Relaxed structures from a DFT study of a free-standing 1.91 nm thick (110) film of IrAl (Pm-3m); 9 atomic layers

They can include metastable forms, forms that only their symmetry keeps from distorting, and reference structures, such as a clean host or a free molecule. Many lattices were held, and may come from another functional.

A film (9 Al and 9 Ir atoms), relaxed in PBEsol:
18
Lattice="2.994 0 0 0 4.2341 0 0 0 31.9" pbc="T T F"
Al 1.497 2.117 7.342
Ir 0 0 7.594
Al 1.497 0 9.572
Ir 0 2.117 9.665
Ir 0 0 11.746
Al 1.497 2.117 11.707
Al 1.497 0 13.829
Ir 0 2.117 13.85
Ir 0 0 15.95
Al 1.497 2.117 15.95
Ir 0 2.117 18.05
Al 1.497 0 18.071
Ir 0 0 20.154
Al 1.497 2.117 20.193
Ir 0 2.117 22.235
Al 1.497 0 22.328
Ir 0 0 24.306
Al 1.497 2.117 24.558

A film (9 Al and 9 Ir atoms), relaxed in r2SCAN:
18
Lattice="2.994 0 0 0 4.2341 0 0 0 31.9" pbc="T T F"
Al 1.497 2.117 7.357
Ir 0 0 7.58
Al 1.497 0 9.561
Ir 0 2.117 9.663
Ir 0 0 11.744
Al 1.497 2.117 11.705
Al 1.497 0 13.827
Ir 0 2.117 13.849
Ir 0 0 15.95
Al 1.497 2.117 15.95
Al 1.497 0 18.073
Ir 0 2.117 18.051
Ir 0 0 20.156
Al 1.497 2.117 20.195
Ir 0 2.117 22.237
Al 1.497 0 22.339
Ir 0 0 24.32
Al 1.497 2.117 24.543
